Relaxed surfaces of N2Y3S (P-3m1)

Miller indices refer to the conventional cell with roughly a = 3.6 Å, c = 18.2 Å. A slab's termination, or an adsorbate's site, needn't be the most stable one. Unless it was free, the lattice is the bulk crystal's, which may come from another functional.

A (01-14) slab (16 N, 8 S and 24 Y atoms), relaxed in r2SCAN:
48
Lattice="3.5667 0 0 0 21.9613 0 0 0 23.4899" pbc="T T F"
S 1.783 1.98 7.587
S 1.783 16.369 7.562
Y 0 4.19 7.847
Y 0 18.557 7.812
N 1.783 20.142 7.946
N 1.783 5.696 8.051
N 1.783 12.692 8.139
Y 0 14.219 8.07
Y 0 21.848 8.057
Y 0 7.588 8.177
N 1.783 9.21 8.198
Y 0 10.901 8.207
N 0 -0.001 10.402
S 0 3.731 10.423
Y 1.783 5.844 10.424
N 0 14.496 10.394
S 0 18.178 10.387
Y 1.783 20.296 10.363
Y 1.783 1.636 10.548
N 0 7.471 10.517
N 0 10.977 10.514
Y 1.783 12.675 10.531
Y 1.783 16.085 10.487
Y 1.783 9.241 10.575
Y 0 0.102 12.942
Y 0 14.458 12.915
Y 0 7.614 13.002
Y 0 11.024 12.959
N 1.783 12.722 12.975
N 1.783 16.229 12.973
N 1.783 1.738 13.087
Y 0 3.403 13.127
S 1.783 5.521 13.103
N 1.783 9.203 13.096
Y 0 17.855 13.066
S 1.783 19.968 13.067
Y 1.783 12.798 15.283
N 0 14.489 15.292
Y 1.783 16.111 15.313
Y 1.783 1.851 15.432
Y 1.783 9.48 15.42
N 0 11.007 15.351
N 0 18.003 15.439
N 0 3.557 15.544
Y 1.783 19.509 15.643
Y 1.783 5.142 15.678
S 0 7.33 15.928
S 0 21.719 15.903

A (01-13) slab (32 N, 16 S and 48 Y atoms), relaxed in r2SCAN:
96
Lattice="7.1334 0 0 -1.7833 20.3841 0 0 0 26.3049" pbc="T T F"
S 3.566 3.957 7.712
N 0 0.589 7.835
S 0 3.937 7.812
Y 1.728 1.808 7.897
Y 5.405 1.808 7.898
Y 1.793 5.976 8.353
Y 5.34 5.976 8.353
N 0 7.437 8.778
N 3.567 7.443 8.78
Y 1.783 9.242 9.11
Y 5.349 9.242 9.11
N 0.001 10.836 9.331
N 3.567 10.836 9.329
Y 1.783 12.505 9.527
Y 5.349 12.507 9.527
S 0.011 17.919 9.609
S 3.556 17.919 9.61
N -0.001 14.259 9.682
N 3.568 14.259 9.682
Y 1.783 15.788 9.79
Y 5.35 15.795 9.79
Y 5.35 20.087 9.79
Y 1.783 20.101 9.937
N 1.792 1.424 10.279
N 5.342 1.425 10.279
Y 0 3.048 10.716
Y 3.566 3.033 10.674
S 1.789 5.126 10.86
S 5.344 5.126 10.86
Y 0 7.217 11.128
Y 3.566 7.226 11.135
N 1.786 8.814 11.43
N 5.347 8.814 11.43
Y -0.001 10.576 11.686
Y 3.566 10.577 11.686
N 1.782 12.286 11.832
N 5.351 12.286 11.832
Y -0.001 13.966 12.048
Y 3.568 13.966 12.048
N 1.783 15.789 12.137
N 5.349 15.786 12.14
Y 0.002 17.356 12.412
Y 3.566 17.356 12.412
S 1.783 19.463 12.534
S 5.35 19.461 12.527
Y 1.789 1.185 12.769
Y 5.343 1.184 12.769
N 0 2.814 13.153
N 3.567 2.803 13.152
Y 1.777 4.432 13.536
Y 5.357 4.432 13.536
S 0 6.538 13.771
S 3.567 6.54 13.778
Y 1.781 8.645 13.893
Y 5.351 8.645 13.893
N 0 10.212 14.168
N 3.567 10.215 14.165
Y 1.785 12.035 14.257
Y 5.348 12.035 14.257
N 0.001 13.715 14.473
N 3.566 13.715 14.473
Y 1.784 15.425 14.619
Y 5.35 15.424 14.619
N -0.002 17.187 14.875
N 3.57 17.187 14.875
Y 1.784 18.784 15.176
Y 5.35 18.775 15.17
S 1.778 0.491 15.445
S 5.356 0.491 15.445
Y 0 2.584 15.631
Y 3.566 2.568 15.589
N 1.775 4.192 16.026
N 5.358 4.192 16.026
Y 0 5.9 16.368
Y 3.567 5.914 16.514
Y 0 10.213 16.515
Y 3.566 10.206 16.515
N 1.784 11.742 16.623
N 5.348 11.742 16.622
S 1.772 8.082 16.696
S 5.361 8.082 16.695
Y 0 13.496 16.778
Y 3.567 13.494 16.778
N 1.783 15.165 16.974
N 5.35 15.164 16.976
Y 0 16.759 17.195
Y 3.567 16.758 17.195
N 1.783 18.563 17.527
N 5.35 18.557 17.525
Y -0.01 20.025 17.952
Y 3.576 20.024 17.952
Y 1.839 3.809 18.408
Y 5.295 3.809 18.407
S 3.567 1.68 18.493
N 3.567 5.028 18.47
S 0 1.659 18.593
